Relaxed structures from a DFT study of SF4 adsorbed on amorphous HfO2 with 6.7 OH per nm²

They can include metastable forms and reference structures, such as a clean host or a free molecule. Learned potentials proposed many of the starting structures, and made any amorphous part.

A slab (F4H14Hf28O63S), relaxed in r2SCAN+rVV10 with the first 49 atoms held:
110
Lattice="11.0452 0 0 -0.3012 10.8186 0 0 0 34" pbc="T T F"
H 3.936 6.808 5
O 4.146 7.473 5.655
H 0.503 1.544 6.021
H 2.618 3.776 6.006
O 1.034 0.885 6.479
O 1.971 3.436 6.627
H 6.892 8.544 6.691
O 1.544 9.102 6.869
O 9.528 8.735 7.066
Hf 3.057 7.979 7.209
H 4.377 10.627 7.22
O 2.018 6.307 7.3
O 4.565 9.685 7.311
O 6.901 8.257 7.61
Hf -0.088 9.996 7.559
O 10.165 4.413 7.75
Hf 2.333 1.742 7.914
O 4.261 1.958 7.916
Hf 1.026 4.792 7.981
H 6.879 6.044 7.958
O 9.872 0.572 8.287
O 6.962 5.309 8.578
O 7.571 2.533 8.751
Hf 8.725 8.243 8.782
O 1.72 0.124 8.932
Hf 5.617 9.168 9.042
O 1.548 3.061 9.13
Hf 8.717 4.309 9.109
O 3.958 7.954 9.117
Hf 5.618 2.347 9.356
O 9.403 6.454 9.389
O 10.53 9.066 9.431
O 5.564 0.263 9.567
Hf 8.797 1.012 9.78
O 7.66 9.826 9.836
O 0.983 5.385 9.872
O 5.046 4.194 9.951
O 6.887 7.56 9.973
O 9.74 2.813 10.215
Hf 6.206 5.764 10.69
O 1.466 8.172 10.661
Hf 0.733 10.249 10.7
Hf -0.152 6.857 10.828
Hf 0.517 3.438 10.92
O 7.726 4.499 10.956
O 4.279 2.079 11.061
O 6.846 1.814 11.203
Hf 3.387 7.977 11.179
O 5.192 9.052 11.168
O 9.977 0.162 11.239
O 0.989 1.485 11.338
O 4.18 6.117 11.329
O 2.794 10.171 11.543
Hf 5.176 0.299 11.64
O 10.288 5.04 11.601
Hf 4.03 3.997 11.776
O 9.404 8.102 11.795
Hf 7.38 8.713 11.767
O 2.086 3.892 12.156
O 6.768 6.881 12.488
O 6.689 10.466 12.538
Hf 7.483 3.118 12.577
O 5.791 4.277 12.586
O 0.447 9.902 12.723
O 0.388 6.873 12.917
Hf 10.782 1.062 12.975
O 8.852 1.72 13.194
O -0.072 3.153 13.222
O 3.018 8.117 13.243
O 4.401 0.165 13.512
Hf 10.238 5.148 13.585
Hf 10.149 8.597 13.748
Hf 2.236 10.086 13.749
O 8.31 4.6 13.902
H 5.798 4.886 13.871
O 7.946 8.77 13.867
O 3.21 5.231 13.999
O 1.566 1.232 14.062
O 6.53 1.899 14.058
Hf 1.864 3.317 14.144
Hf 7.933 0.179 14.216
O 3.906 2.881 14.231
Hf 7.406 6.725 14.417
Hf 1.925 6.814 14.369
O 9.642 10.523 14.37
O 9.449 6.823 14.608
O 0.763 5.044 14.806
O 5.881 5.308 14.81
O 0.985 8.623 14.858
Hf 4.91 1.326 15.052
O 6.119 10.651 15.636
O 3.081 10.707 15.701
Hf 4.186 4.704 15.763
O 6.53 7.713 15.914
H 6.006 9.707 15.867
F 8.51 1.635 15.954
S 8.104 3.42 16.185
O 2.39 3.561 16.23
F 9.659 3.608 16.167
O 2.938 6.454 16.171
H 2.457 10.769 16.429
H 5.967 7.196 16.512
O 5.141 2.845 16.564
H 1.718 4.112 16.65
F 7.957 5.014 16.634
H 3.15 6.912 16.988
H 5.145 2.788 17.522
O 4.912 5.552 17.458
F 7.985 3.038 17.704
H 5.709 5.247 17.897

A slab (F4H14Hf28O63S), relaxed in r2SCAN+rVV10 with the first 49 atoms held:
110
Lattice="11.0452 0 0 -0.3012 10.8186 0 0 0 34" pbc="T T F"
H 3.936 6.808 5
O 4.146 7.473 5.655
H 0.503 1.544 6.021
H 2.618 3.776 6.006
O 1.034 0.885 6.479
O 1.971 3.436 6.627
H 6.892 8.544 6.691
O 1.544 9.102 6.869
O 9.528 8.735 7.066
Hf 3.057 7.979 7.209
H 4.377 10.627 7.22
O 2.018 6.307 7.3
O 4.565 9.685 7.311
O 6.901 8.257 7.61
Hf -0.088 9.996 7.559
O 10.165 4.413 7.75
Hf 2.333 1.742 7.914
O 4.261 1.958 7.916
Hf 1.026 4.792 7.981
H 6.879 6.044 7.958
O 9.872 0.572 8.287
O 6.962 5.309 8.578
O 7.571 2.533 8.751
Hf 8.725 8.243 8.782
O 1.72 0.124 8.932
Hf 5.617 9.168 9.042
O 1.548 3.061 9.13
Hf 8.717 4.309 9.109
O 3.958 7.954 9.117
Hf 5.618 2.347 9.356
O 9.403 6.454 9.389
O 10.53 9.066 9.431
O 5.564 0.263 9.567
Hf 8.797 1.012 9.78
O 7.66 9.826 9.836
O 0.983 5.385 9.872
O 5.046 4.194 9.951
O 6.887 7.56 9.973
O 9.74 2.813 10.215
Hf 6.206 5.764 10.69
O 1.466 8.172 10.661
Hf 0.733 10.249 10.7
Hf -0.152 6.857 10.828
Hf 0.517 3.438 10.92
O 7.726 4.499 10.956
O 4.279 2.079 11.061
O 6.846 1.814 11.203
Hf 3.387 7.977 11.179
O 5.192 9.052 11.168
O 9.957 0.153 11.258
O 0.982 1.477 11.338
O 4.176 6.113 11.332
O 2.782 10.161 11.54
Hf 5.178 0.304 11.642
O 10.297 5.037 11.59
Hf 4.026 4 11.768
O 9.404 8.083 11.789
Hf 7.382 8.726 11.759
O 2.085 3.868 12.162
O 6.736 6.91 12.479
O 6.672 10.46 12.544
Hf 7.474 3.107 12.626
O 5.773 4.239 12.61
O 0.432 9.906 12.728
O 0.381 6.868 12.92
Hf 10.784 1.069 12.962
O 8.853 1.685 13.24
O -0.086 3.15 13.212
O 3.012 8.107 13.245
O 4.369 0.2 13.495
Hf 10.216 5.14 13.574
Hf 10.169 8.555 13.743
Hf 2.239 10.071 13.744
O 8.275 4.687 13.799
H 5.799 4.853 13.926
O 7.993 8.8 13.85
O 3.205 5.199 14.013
O 1.529 1.227 14.091
O 6.54 1.855 14.095
Hf 7.908 0.151 14.24
Hf 1.857 3.32 14.163
O 3.88 2.855 14.305
Hf 7.409 6.687 14.373
Hf 1.932 6.788 14.38
O 9.703 10.522 14.485
O 9.45 6.82 14.62
O 0.741 5.039 14.811
O 5.883 5.298 14.845
O 0.978 8.598 14.855
Hf 4.904 1.296 15.09
O 6.065 10.573 15.607
O 3.085 10.652 15.683
Hf 4.187 4.656 15.801
H 5.971 9.629 15.842
O 6.588 7.665 15.914
F 8.595 1.243 16.093
O 2.34 3.578 16.249
O 2.95 6.445 16.17
H 2.469 10.69 16.42
S 10.35 0.641 16.494
H 6.02 7.156 16.512
O 5.048 2.793 16.6
H 1.679 4.155 16.649
F 0.417 10.776 16.923
H 3.148 6.897 16.993
F 9.316 10.156 16.955
H 5.626 2.815 17.364
O 4.907 5.53 17.479
F 10.191 1.327 17.921
H 5.602 5.186 18.041

A slab (F4H14Hf28O63S), relaxed in r2SCAN+rVV10 with the first 49 atoms held:
110
Lattice="11.0452 0 0 -0.3012 10.8186 0 0 0 34" pbc="T T F"
H 3.936 6.808 5
O 4.146 7.473 5.655
H 0.503 1.544 6.021
H 2.618 3.776 6.006
O 1.034 0.885 6.479
O 1.971 3.436 6.627
H 6.892 8.544 6.691
O 1.544 9.102 6.869
O 9.528 8.735 7.066
Hf 3.057 7.979 7.209
H 4.377 10.627 7.22
O 2.018 6.307 7.3
O 4.565 9.685 7.311
O 6.901 8.257 7.61
Hf -0.088 9.996 7.559
O 10.165 4.413 7.75
Hf 2.333 1.742 7.914
O 4.261 1.958 7.916
Hf 1.026 4.792 7.981
H 6.879 6.044 7.958
O 9.872 0.572 8.287
O 6.962 5.309 8.578
O 7.571 2.533 8.751
Hf 8.725 8.243 8.782
O 1.72 0.124 8.932
Hf 5.617 9.168 9.042
O 1.548 3.061 9.13
Hf 8.717 4.309 9.109
O 3.958 7.954 9.117
Hf 5.618 2.347 9.356
O 9.403 6.454 9.389
O 10.53 9.066 9.431
O 5.564 0.263 9.567
Hf 8.797 1.012 9.78
O 7.66 9.826 9.836
O 0.983 5.385 9.872
O 5.046 4.194 9.951
O 6.887 7.56 9.973
O 9.74 2.813 10.215
Hf 6.206 5.764 10.69
O 1.466 8.172 10.661
Hf 0.733 10.249 10.7
Hf -0.152 6.857 10.828
Hf 0.517 3.438 10.92
O 7.726 4.499 10.956
O 4.279 2.079 11.061
O 6.846 1.814 11.203
Hf 3.387 7.977 11.179
O 5.192 9.052 11.168
O 9.928 0.155 11.282
O 0.967 1.461 11.31
O 4.177 6.112 11.333
O 2.79 10.172 11.547
Hf 5.154 0.302 11.635
O 10.289 5.049 11.584
Hf 7.391 8.711 11.744
Hf 4.021 4.003 11.779
O 9.405 8.085 11.786
O 2.092 3.846 12.179
O 6.739 6.903 12.474
O 6.677 10.458 12.513
Hf 7.479 3.122 12.613
O 5.774 4.236 12.616
O 0.43 9.896 12.722
O 0.379 6.876 12.923
Hf 10.785 1.074 12.96
O -0.077 3.153 13.134
O 3.009 8.097 13.235
O 8.853 1.709 13.272
O 4.416 0.163 13.523
Hf 10.219 5.138 13.57
Hf 2.246 10.074 13.743
O 8.276 4.693 13.797
Hf 10.171 8.571 13.751
O 7.988 8.8 13.834
H 5.808 4.858 13.935
O 1.592 1.189 14.01
O 3.209 5.205 14.015
O 6.556 1.86 14.098
Hf 7.901 0.138 14.166
Hf 1.824 3.286 14.194
O 3.877 2.854 14.304
Hf 7.415 6.691 14.373
Hf 1.931 6.782 14.375
O 9.671 10.548 14.474
O 9.454 6.827 14.613
O 0.745 5.035 14.796
O 5.89 5.307 14.849
O 0.988 8.621 14.86
Hf 4.915 1.325 15.087
F 10.857 2.356 15.726
O 3.117 10.656 15.7
O 6.205 10.682 15.697
Hf 4.182 4.677 15.802
O 6.609 7.681 15.914
H 6.113 9.747 15.967
O 2.947 6.459 16.169
O 2.381 3.569 16.254
S 10.728 0.704 16.461
F 9.174 1.052 16.521
H 6.028 7.183 16.509
H 2.598 10.581 16.504
O 5.071 2.814 16.598
H 1.674 4.05 16.698
H 3.139 6.904 16.998
F 10.086 10.115 17.226
H 5.592 2.84 17.402
O 4.904 5.554 17.479
F -0.004 1.39 17.856
H 5.627 5.223 18.015
